Relaxed surfaces of Ti4MnBi2 (I4/mcm)

Miller indices refer to the conventional cell with roughly a = 10.5 Å, c = 5.0 Å. A slab's termination, or an adsorbate's site, needn't be the most stable one. Unless it was free, the lattice is the bulk crystal's, which may come from another functional.

A (110) slab (8 Bi, 4 Mn and 16 Ti atoms, net moment 4 μB), relaxed in r2SCAN:
28
Lattice="5.0309 0 0 2.5154 7.4641 0 0 0 29.6282" pbc="T T F"
Bi 2.515 6.319 7.332
Ti 5.031 6.699 8.962
Ti 5.031 0.911 9.173
Bi 5.031 3.751 9.3
Ti 2.515 2.12 10.236
Ti 2.515 5.473 10.175
Mn 1.27 0.031 11.138
Mn 3.761 0.031 11.138
Ti 5.031 5.402 11.882
Ti 5.031 2.092 11.952
Bi 2.515 3.763 12.675
Ti 2.515 0.873 13.173
Ti 2.515 6.62 13.154
Bi 5.031 1.636 14.831
Bi 5.031 5.828 14.798
Ti 2.515 0.844 16.474
Ti 2.515 6.591 16.456
Bi 2.515 3.701 16.953
Ti 5.031 2.062 17.746
Ti 5.031 5.372 17.677
Mn 3.761 7.433 18.49
Mn 6.3 7.433 18.49
Ti 2.515 5.344 19.393
Ti 2.515 1.991 19.453
Bi 5.031 3.713 20.328
Ti 5.031 6.553 20.456
Ti 5.031 0.765 20.666
Bi 2.515 1.145 22.296

A (110) slab (8 Bi, 4 Mn and 16 Ti atoms, net moment 5.5 μB), relaxed in r2SCAN with the first 12 atoms held:
28
Lattice="5.0309 0 0 2.5154 7.4641 0 0 0 27.9769" pbc="T T F"
Mn 1.258 0 11.082
Mn 3.773 0 11.082
Ti 2.515 2.081 11.937
Ti 2.515 5.383 11.937
Bi 5.031 3.732 12.71
Ti 5.031 0.855 13.163
Ti 5.031 6.609 13.163
Bi 2.515 1.628 14.814
Bi 2.515 5.836 14.814
Ti 5.031 0.855 16.465
Ti 5.031 6.609 16.465
Bi 5.031 3.732 16.918
Bi 5.031 1.453 7.315
Bi 5.031 6.011 7.315
Ti 2.515 0.859 9.037
Ti 2.515 6.605 9.037
Bi 2.515 3.732 9.358
Ti 5.031 2.03 10.203
Ti 5.031 5.434 10.203
Ti 2.515 2.083 17.68
Ti 2.515 5.381 17.68
Mn 1.258 0 18.553
Mn 3.773 0 18.553
Ti 5.031 2.111 19.393
Ti 5.031 5.353 19.393
Ti 2.515 0.841 20.449
Bi 2.515 3.732 20.381
Ti 2.515 6.623 20.449

A (210) slab (20 Bi, 10 Mn and 40 Ti atoms, net moment 11.6 μB), relaxed in r2SCAN with the first 34 atoms held:
70
Lattice="5.0309 0 0 0 23.6035 0 0 0 28.6301" pbc="T T F"
Ti 0 14.278 11.802
Ti 2.515 23.451 11.839
Mn 1.258 16.522 11.955
Mn 3.773 16.522 11.955
Ti 2.515 9.594 12.071
Ti 0 18.767 12.108
Bi 2.515 20.578 12.319
Bi 2.515 2.725 12.62
Ti 0 7.972 12.611
Ti 0 11.145 12.846
Ti 2.515 14.819 13.424
Bi 0 23.239 13.65
Ti 2.515 17.991 13.658
Bi 0 5.386 13.951
Ti 2.515 7.197 14.162
Ti 0 16.37 14.199
Mn 1.258 9.441 14.315
Mn 3.773 9.441 14.315
Ti 0 2.513 14.431
Ti 2.515 11.686 14.468
Bi 0 13.497 14.679
Ti 2.515 0.891 14.972
Bi 0 19.247 14.98
Ti 2.515 4.064 15.206
Ti 0 7.738 15.784
Ti 0 10.91 16.019
Bi 2.515 16.158 16.01
Bi 2.515 21.909 16.311
Ti 0 0.116 16.522
Ti 2.515 9.288 16.559
Mn 1.258 2.36 16.675
Mn 3.773 2.36 16.675
Ti 0 4.605 16.828
Ti 2.515 19.036 16.791
Ti 2.515 0.159 7.575
Bi 2.515 16.637 7.927
Ti 0 22.173 8.122
Ti 0 1.525 8.238
Bi 0 13.897 8.877
Bi 0 19.506 9.088
Ti 2.515 21.315 9.458
Bi 0 3.927 9.624
Ti 2.515 2.253 9.727
Mn 1.27 23.543 9.664
Mn 3.761 23.543 9.664
Ti 0 16.654 9.757
Bi 0 9.653 10.278
Ti 2.515 15.044 10.299
Ti 2.515 18.165 10.451
Ti 0 21.898 11.104
Bi 2.515 6.846 11.207
Ti 0 1.473 11.284
Bi 2.515 12.429 11.492
Bi 2.515 6.427 17.211
Bi 2.515 12.05 17.411
Ti 0 17.443 17.355
Ti 0 20.611 17.534
Ti 2.515 0.642 18.137
Ti 2.515 3.76 18.228
Bi 0 9.258 18.345
Ti 0 2.199 18.754
Ti 2.515 16.643 18.9
Bi 0 14.961 18.986
Mn 1.264 18.99 18.979
Mn 3.767 18.99 18.979
Ti 2.515 21.199 19.181
Bi 0 23.039 19.592
Ti 0 17.345 20.389
Ti 0 20.313 20.524
Ti 2.515 18.664 21.035
